Relaxed structures: amorphous Bi50Te50 oxide

A learned potential made each cell by melting and quenching, and DFT then relaxed it at 0 K.

A cell of the glass, with its volume free (Bi18O63Te18), relaxed in r2SCAN+rVV10:
99
Lattice="11.8951 0 0 0 11.8951 0 0 0 11.8951" pbc="T T T"
O 5.037 0.885 0.191
O 3.942 4.028 0.297
O 1.707 6.434 0.322
Te 0.627 10.585 0.375
O 4.26 8.623 0.601
O 8.642 9.208 0.598
Bi 10.428 1.355 0.802
O 0.003 8.905 0.898
O 6.432 3.253 1.176
Bi 6.616 8.205 1.194
O 2.36 10.431 1.237
Bi 6.916 0.851 1.293
O 2.168 2.077 1.285
O 6.155 10.438 1.314
O 11.722 3.239 1.394
O 9.212 4.101 1.551
Te 10.871 4.942 1.824
O 9.661 6.847 1.774
O 11.765 11.642 1.75
O 4.999 5.794 1.899
Te 4.908 3.935 2.078
Bi 3.513 0.587 2.335
Te 3.363 8.846 2.276
Te 9.71 8.467 2.738
O 5.631 0.672 3.055
O 5.111 8.333 3.086
O 7.871 8.437 3.18
O 8.33 11.689 3.239
O 3.799 10.431 3.319
O 10.49 1.614 3.413
O 10.802 4.716 3.69
O 6.151 4.142 3.83
Bi 6.16 10.499 3.754
Te 7.857 4.983 4.069
O 1.139 9.122 4.121
Te 9.98 11.78 4.064
O 2.993 1.304 4.342
O 10.429 7.656 4.323
Bi 0.921 6.998 4.523
O 1.128 3.46 4.696
Bi 4.994 6.608 4.748
Bi 10.767 3.026 5.074
Te 1.483 10.728 5.062
O 8.628 3.679 5.167
O 2.913 7.231 5.331
O 7.237 6.085 5.459
Te 2.441 2.55 5.648
O 9.629 0.758 5.71
O 6.193 11.076 6.032
O 5.396 8.249 6.084
O 8.676 9.721 6.068
O 2.926 10.259 6.189
O 0.111 10.422 6.316
O 1.348 1.232 6.499
O 0.161 6.981 6.472
Bi 9.972 7.518 6.633
O 4.509 5.399 6.697
Te 7.071 9.829 7.112
Bi 3.637 8.33 7.237
Te 5.837 4.272 7.398
Bi 9.992 11.348 7.503
O 1.438 3.604 7.83
Te 4.197 11.854 7.771
O 4.711 2.919 8.05
O 4.765 10.113 8.225
O 7.862 11.216 8.213
O 10.766 8.822 8.272
Te 1.968 5.3 8.384
O 9.629 6.109 8.376
Te 0.668 9.427 8.409
O 9.944 1.294 8.685
O 2.573 11.641 8.724
Bi 0.986 1.253 8.838
Te 10.283 4.495 9.013
O 8.478 3.798 9.138
O 5.998 5.132 9.077
O 0.022 11.058 9.105
Bi 7.99 1.617 9.323
O 5.095 0.541 9.363
O 0.426 5.665 9.438
O 4.624 7.52 9.36
Te 6.451 7.18 9.555
O 3.053 4.81 9.835
O 1.073 8.641 10.116
O 2.533 2.017 10.413
Bi 4.585 2.574 10.394
O 6.682 8.963 10.607
O 10.191 4.848 10.883
Te 8.732 10.121 10.865
O 7.359 11.489 10.996
Bi 5.198 10.678 11.073
O 0.109 1.719 11.199
O 6.463 6.412 11.264
Bi 0.007 7.162 11.272
O 8.476 2.183 11.357
Bi 3.748 6.177 11.536
O 10.056 11.337 11.494
Bi 8.061 4.315 11.576
Te 1.398 3.042 11.843

A cell of the glass, with its volume free (Bi18O63Te18), relaxed in r2SCAN+rVV10:
99
Lattice="11.8558 0 0 0 11.8558 0 0 0 11.8558" pbc="T T T"
O 10.815 4.312 0.062
O 3.787 5.367 0.236
O 6.416 8.483 0.336
Bi 8.73 5.287 0.364
O 2.751 0.922 0.531
Bi 8.541 9.129 0.524
O 7.317 2.597 0.627
Te 5.207 6.615 0.648
Te 0.481 5.117 0.822
O 4.049 10.347 0.856
Te 11.033 0.9 1.006
O 1.392 3.507 1.102
O 7.389 11.675 1.211
Te 1.595 9.568 1.344
Te 4.349 0.411 1.354
O 4.529 2.567 1.419
O 8.231 7.125 1.932
O 10.11 11.492 1.987
O 11.745 9.094 2.183
Bi 6.295 3.465 2.373
O 11.515 5.353 2.45
O 2.456 8.379 2.564
O 8.669 3.349 2.765
O 8.529 9.63 2.853
Bi 7.725 0.027 3.351
O 6.26 1.693 3.518
O 2.722 5.811 3.452
Te 8.001 7.899 3.618
O 0.381 0.093 3.818
Bi 10.788 10.148 3.799
Bi 0.617 6.963 3.903
Te 2.824 3.942 4.009
O 6.144 10.641 3.979
Bi 3.92 7.755 4.081
O 4.721 4.107 4.151
O 9.777 7.804 4.265
Te 9.379 3.722 4.434
O 7.695 5.801 4.478
O 3.464 1.78 4.658
O 10.244 1.967 4.683
Te 3.348 11.668 4.811
O 0.144 5.295 5.135
O 0.219 8.92 5.246
Te 0.24 1.165 5.355
O 3.569 9.638 5.382
O 7.939 3.135 5.522
O 2.419 7.308 5.53
Bi 5.398 2.437 5.68
O 2.615 4.135 5.863
O 5.421 6.79 5.892
Bi 6.007 9.989 6.03
O 4.796 0.033 6.099
O 1.922 11.777 6.075
Te 7.177 6.113 6.277
O 7.806 7.895 6.408
O 11.058 0.183 6.545
O 9.803 5.92 6.623
O 7.96 10.863 6.611
Bi 10.094 8.132 6.709
Bi 1.752 8.983 6.847
Bi 8.761 1.323 6.971
Te 11.531 5.213 6.991
Bi 3.611 5.836 7.146
O 5.43 4.299 7.344
O 0.229 6.987 7.374
O 3.773 2.15 7.492
O 6.693 1.709 7.828
Te 2.034 2.681 8.023
O 9.81 2.988 7.994
O 2.935 7.707 8.448
O 6.085 10.639 8.426
O 2.325 4.438 8.637
O 11.719 9.345 8.624
Te 7.933 10.22 8.663
O 9.493 7.644 8.803
Bi 5.027 0.986 8.862
O 9.088 11.767 8.885
Te 5.986 4.472 9.176
O 11.136 5.125 9.242
O 4.627 5.778 9.333
Bi 11.242 11.238 9.562
O 2.119 1.806 9.661
Te 10.385 3.483 9.758
O 5.127 2.978 9.956
Te 10.871 7.89 10.009
O 8.711 4.151 10.296
Bi 2.647 6.668 10.28
O 7.481 10.412 10.613
O 10.247 9.619 10.66
Bi 5.202 9.776 10.98
O 4.26 7.733 11.236
O 5.377 0.511 11.548
O 6.504 5.665 11.524
O 9.554 7.203 11.455
Te 7.522 0.999 11.567
O 9.586 1.125 11.61
Bi 3.144 3.014 11.64
O 0.085 11.588 11.722
O 1.461 8.414 11.756

A cell of the glass, with its volume free (Bi18O63Te18), relaxed in r2SCAN+rVV10:
99
Lattice="11.8768 0 0 0 11.8768 0 0 0 11.8768" pbc="T T T"
Bi 10.594 3.887 0.145
O 0.071 8.384 0.114
O 2.207 1.89 0.329
O 11.034 1.733 0.389
O 3.322 9.122 0.395
O 8.169 0.659 0.689
O 0.659 11.637 0.798
Te 7.244 7.129 0.963
O 9.409 9.296 0.958
O 3.073 6.23 1.263
Bi 10.238 11.491 1.263
Te 1.545 5.158 1.545
Te 10.703 8 1.457
Bi 7.407 2.6 1.586
O 5.621 7.223 2.167
Bi 4.831 5.197 2.275
Bi 2.235 8.702 2.273
O 9.258 2.868 2.548
O 0.576 6.384 2.533
Bi 1.529 0.811 2.616
O 7.22 4.679 2.6
O 11.558 9.191 2.637
O 2.45 10.778 2.911
O 2.46 4.259 2.977
Te 8.935 5.198 3.275
O 4.058 0.997 3.433
O 0.065 3.17 3.427
O 11.477 0.171 3.49
O 8.865 11.757 3.748
O 3.769 8.699 3.811
O 6.16 10.572 3.792
O 6.673 1.648 3.866
O 8.181 6.649 4.199
O 4.629 5.804 4.256
Bi 10.124 1.983 4.434
Bi 5.541 7.694 4.426
Te 5.004 2.31 4.526
Bi 3.955 10.931 4.506
Bi 10.643 10.251 4.605
Te 1.246 3.9 4.694
O 9.312 4.308 4.899
Te 7.336 11.549 4.874
O 2.374 2.47 5.026
O 0.688 9.003 5.455
O 8.251 9.879 5.492
Te 0.167 7.202 5.937
O 2.036 11.517 5.937
O 11.788 2.978 6.042
O 6.419 3.567 6.024
O 10.243 7.706 6.037
O 4.767 1.21 6.057
O 10.851 11.793 6.132
O 8.732 1.757 6.486
Bi 8.8 5.979 6.549
O 4.467 7.451 6.567
O 10.902 5.353 7.059
O 6.046 10.259 7.057
Bi 2.501 1.31 7.166
Te 7.486 9.031 7.185
Te 4.493 5.732 7.304
Bi 2.04 9.706 7.273
Te 7.348 2.652 7.355
O 0.865 7.46 7.648
Te 11.325 3.638 7.794
O 8.47 4.078 7.913
O 1.268 4.143 8.047
Te 10.904 11.766 7.993
O 0.388 1.2 8.139
O 8.812 9.971 8.142
O 0.152 10.272 8.243
O 6.004 6.029 8.39
O 3.116 11.436 8.405
O 3.353 6.052 8.786
O 8.986 6.781 8.758
Bi 5.265 11.417 8.922
O 6.766 8.682 9.109
O 3.834 2.34 9.621
Bi 0.064 7.64 9.822
O 1.947 8.721 9.768
O 4.374 9.652 9.854
Bi 2.202 4.466 9.96
O 10.208 4.71 10.021
Te 8.442 5.422 9.957
Bi 5.254 7.51 10.137
Bi 8.538 9.318 10.342
O 7.258 11.114 10.328
O 0.401 3.127 10.602
Te 8.26 0.828 10.679
O 6.371 1.784 10.682
O 0.933 5.977 10.716
Te 2.753 10.135 10.808
O 9.814 11.401 10.893
O 4.347 0.02 11.109
Te 0.728 1.238 11.215
Te 4.52 1.875 11.285
O 8.87 6.6 11.467
O 8.564 3.36 11.743
O 6.731 8.536 11.686
O 6.188 5.932 11.832

A cell of the glass, with its volume free (Bi18O63Te18), relaxed in r2SCAN+rVV10:
99
Lattice="11.7345 0 0 0 11.7345 0 0 0 11.7345" pbc="T T T"
O 6.449 5.186 0.014
Bi 9.981 1.049 0.118
O 2.541 2.25 0.068
Te 1.922 7.03 0.064
Bi 4.577 3.979 0.151
O 8.09 7.466 0.29
O 3.309 11.429 0.569
O 3.282 5.848 0.829
O 8.951 4.958 0.909
Bi 1.131 10.291 1.026
O 5.766 2.255 1.278
O 2.601 8.329 1.284
Te 7.457 6.073 1.359
Bi 9.22 9.049 1.436
O 7.987 0.779 1.495
O 5.481 7.674 1.486
Te 5.569 9.583 1.499
Bi 11.016 4.119 1.606
O 10.662 11.107 1.657
O 11.662 8.279 1.949
O 10.129 2.272 2.027
Bi 2.815 1.71 2.22
Te 7.444 2.463 2.18
O 7.284 9.744 2.337
O 1.262 3.156 2.501
O 1.398 0.185 2.629
O 5.053 4.675 2.783
Bi 3.76 6.905 2.778
O 1.033 6.044 3.05
O 9.229 7.496 3.065
Bi 11.035 0.322 3.539
Te 0.187 7.71 3.719
O 6.925 1.837 3.847
O 4.626 8.813 4.018
O 1.981 8.158 4.2
O 11.666 10.007 4.202
O 6.745 7.298 4.283
Bi 1.373 4.378 4.41
Bi 7.145 11.357 4.448
O 10.954 4.118 4.496
O 3.792 2.803 4.569
Te 5.063 4.189 4.603
Te 8.449 6.537 4.576
O 9.202 11.06 4.666
O 3.879 5.573 5.09
Te 2.478 10.034 5.126
Te 5.38 8.156 5.616
O 9.142 7.713 5.862
O 9.162 2.675 6.038
O 6.375 9.713 6.012
O 3.469 11.617 5.967
Bi 10.558 9.829 6.141
O 0.935 5.825 6.197
O 7.064 0.778 6.381
Te 10.382 4.146 6.412
O 3.623 9.036 6.376
Bi 2.555 1.844 6.523
O 7.608 5.691 6.508
O 1.263 9.867 6.564
O 11.167 0.175 6.744
O 0.187 3.178 6.891
Te 8.444 1.515 7.467
O 2.846 3.943 7.567
Te 2.169 5.729 7.598
Bi 5.065 11.327 7.604
O 4.374 1.708 7.681
Te 7.812 7.068 7.768
O 7.422 2.875 8.268
Bi 5.309 3.631 8.328
O 11.553 8.419 8.273
O 9.392 10.608 8.29
O 1.541 1.101 8.379
O 4.705 7.891 8.469
Bi 2.566 8.876 8.512
Te 0.035 11.624 8.54
O 10.075 3.745 8.569
O 9.332 6.61 8.754
O 0.954 5.503 9.007
O 6.667 6.048 8.981
O 3.483 10.673 9.116
O 6.967 11.627 9.086
O 10.764 1.249 9.347
Bi 0.282 3.222 9.287
Te 8.184 10.051 9.596
O 4.337 5.244 9.857
Te 10.993 7.69 9.858
Te 5.159 6.968 10.054
O 5.362 2.706 10.219
Bi 8.731 4.194 10.273
O 3.139 7.538 10.426
O 9.863 9.076 10.543
Te 2.878 0.637 10.713
O 0.827 8.625 10.826
O 1.091 0.021 10.891
O 8.235 2.217 11.023
Bi 6.56 0.799 11.149
O 8.51 11.13 11.122
O 10.746 3.57 11.203
O 6.054 9.898 11.484

A cell of the glass, with its volume free (Bi18O63Te18), relaxed in r2SCAN+rVV10:
99
Lattice="12.0849 0 0 0 12.0849 0 0 0 12.0849" pbc="T T T"
O 1.593 8.811 0.105
O 3.051 6.671 0.333
O 2.807 2.422 0.488
Bi 0.885 10.75 0.501
O 9.435 0.362 0.61
O 8.629 3.888 0.657
O 7.282 6.698 0.905
Te 7.605 0.576 1.006
Bi 3.807 4.72 0.96
O 11.228 4.79 1.07
Bi 1.058 7.038 1.186
O 11.37 9.349 1.264
O 8.888 8.812 1.424
Bi 9.017 5.634 1.813
O 7.047 11.062 1.845
Bi 6.709 8.758 1.887
O 0.262 2.551 2.139
O 1.867 4.869 2.142
O 4.952 5.839 2.627
O 0.388 11.892 2.559
O 7.897 1.356 2.672
Te 10.082 9.655 2.766
O 2.313 10.271 2.831
Te 0.271 4.237 2.984
Bi 10.607 1.078 3.052
O 1.795 7.613 3.247
O 7.683 4.577 3.521
O 10.525 8.071 3.605
Te 3.263 8.704 3.693
O 10.085 3.111 3.882
O 8.196 9.665 3.952
O 6.477 7.509 4.068
Te 1.279 11.405 4.154
Te 5.483 5.903 4.399
Bi 7.326 11.625 4.414
O 11.961 10.208 4.549
Te 8.337 3.237 4.627
O 1.08 3.596 4.599
O 9.387 0.209 4.814
O 11.939 0.96 4.79
O 3.913 6.913 4.915
O 2.596 9.33 5.298
O 5.601 10.253 5.313
O 11.186 5.723 5.431
Bi 12.037 8.14 5.442
O 3.632 4.044 5.604
O 8.373 6.406 5.553
Bi 2.104 5.503 5.749
Bi 7.533 8.356 5.792
Bi 11.791 2.524 6.246
O 8.995 3.971 6.238
Te 10.02 11.411 6.644
O 5.735 0.656 6.651
Te 9.833 6.003 6.677
O 10.181 7.996 6.651
Te 4.608 11.184 6.667
O 8.1 11.164 6.674
Te 3.041 2.573 6.841
O 5.952 7.163 6.936
O 1.391 1.445 7.064
O 1.592 3.949 7.219
O 10.183 1.053 7.377
O 0.651 9.262 7.395
O 3.442 6.014 7.623
Te 4.32 7.749 7.643
Bi 7.333 1.605 7.803
O 0.445 6.518 7.883
O 5.357 10.18 8.045
O 3.628 0.368 8.617
O 3.528 3.253 8.577
O 9.798 10.716 8.582
Te 0.371 8.116 8.839
Bi 7.638 10.201 8.979
Te 1.953 11.9 9.197
O 6.366 2.843 9.259
Bi 2.303 5.044 9.297
O 7.511 0.23 9.368
O 4.863 7.615 9.44
O 2.198 7.947 9.397
O 1.616 1.399 10.229
Bi 9.956 0.023 10.379
Bi 4.54 2.437 10.388
O 7.795 5.198 10.42
O 8.017 7.932 10.385
O 2.554 10.854 10.653
O 3.867 4.474 10.773
O 11.531 10.81 10.946
O 0.343 6.33 10.999
O 8.609 10.545 10.981
Te 7.73 3.464 11.082
Te 6.634 6.917 11.132
Bi 3.488 8.638 11.056
O 0.713 3.712 11.22
Te 11.046 5.104 11.298
Bi 9.927 8.775 11.461
O 6.051 3.313 11.923
O 5.898 8.619 11.933
O 9.905 6.534 11.977
Te 1.068 2.085 12.081

A cell of the glass, with its volume free (Bi18O63Te18), relaxed in r2SCAN+rVV10:
99
Lattice="11.9988 0 0 0 11.9988 0 0 0 11.9988" pbc="T T T"
O 6.778 8.171 0.429
O 11.119 2.68 0.632
O 7.63 4.146 0.666
Bi 4.502 8.153 0.828
O 4.485 4.859 0.858
O 1.784 4.377 1.347
Te 8.398 5.858 1.27
O 0.113 9.199 1.33
Bi 9.079 2.519 1.539
Te 10.232 9.162 1.509
O 2.743 11.339 1.484
Bi 1.319 1.979 1.716
O 5.273 10.032 1.694
Bi 1.065 7.113 1.81
O 10.146 7.32 1.77
O 5.967 2.411 1.871
O 9.737 4.654 1.978
Bi 4.662 0.403 2.152
O 2.729 8.288 2.208
O 7.541 11.373 2.476
O 3.3 2.073 2.642
Te 6.893 9.532 2.57
O 5.498 7.707 2.762
O 0.633 0.204 2.993
Bi 4.804 3.8 2.994
Te 1.792 10.711 2.972
O 6.798 5.033 3.319
O 0.492 3.083 3.406
O 9.183 1.705 3.687
O 0.721 5.928 3.872
Te 1.675 4.365 4.225
O 3.072 11.466 4.194
Te 4.636 6.879 4.282
O 6.317 10.002 4.335
Bi 7.729 0.04 4.582
O 8.431 6.747 4.558
O 10.825 8.208 4.634
O 5.492 0.65 4.986
O 6.078 3.381 5.083
O 3.663 8.358 5.055
Te 10.979 10.155 5.087
Bi 10.283 2.591 5.246
Te 7.164 5.081 5.162
Te 10.147 6.518 5.284
O 8.877 4.243 5.375
O 9.133 10.305 5.394
Bi 4.597 10.746 5.652
O 0.807 3.742 5.821
O 11.057 0.177 5.858
O 3.406 2.79 6.016
O 2.524 5.915 6.056
Te 1.891 7.697 6.137
Bi 1.994 1.299 6.49
O 8.864 1.438 6.642
Bi 5.293 2.03 6.645
O 11.603 9.776 6.808
O 6.711 10.957 6.918
O 9.605 7.012 7.04
O 3.761 0.308 7.177
O 0.464 6.987 7.344
Te 7.312 9.21 7.284
Te 10.027 0.189 7.488
O 11.005 4.32 7.593
Bi 1.196 4.573 7.748
O 2.911 8.1 7.686
O 11.076 1.55 8.182
O 1.648 2.371 8.362
Bi 10.959 8.278 8.423
O 8.744 9.628 8.401
O 6.135 8.912 8.784
Te 3.989 9.81 8.816
Te 9.847 4.947 8.938
O 2.124 10.518 8.944
O 6.187 1.036 9.488
O 11.028 6.248 9.568
Bi 2.206 7.004 9.708
Bi 0.291 1.785 10.014
O 11.776 11.461 10.006
O 0.595 8.654 10.079
Te 7.752 0.348 10.209
O 10.432 3.69 10.23
O 3.697 5.287 10.203
O 3.687 8.506 10.172
Te 3.913 0.892 10.346
O 4.349 10.98 10.31
Te 1.203 10.424 10.642
O 1.203 4.254 10.723
Bi 7.857 8.685 10.714
O 2.095 0.528 10.868
O 7.255 10.753 11.067
O 3.385 2.824 11.575
O 9.161 6.002 11.556
O 7.776 1.542 11.662
O 9.76 9.312 11.707
Bi 5.924 3.064 11.826
Te 2.853 4.619 11.759
O 2.251 6.552 11.938
O 4.863 0.841 11.98
Bi 11.312 4.748 11.98
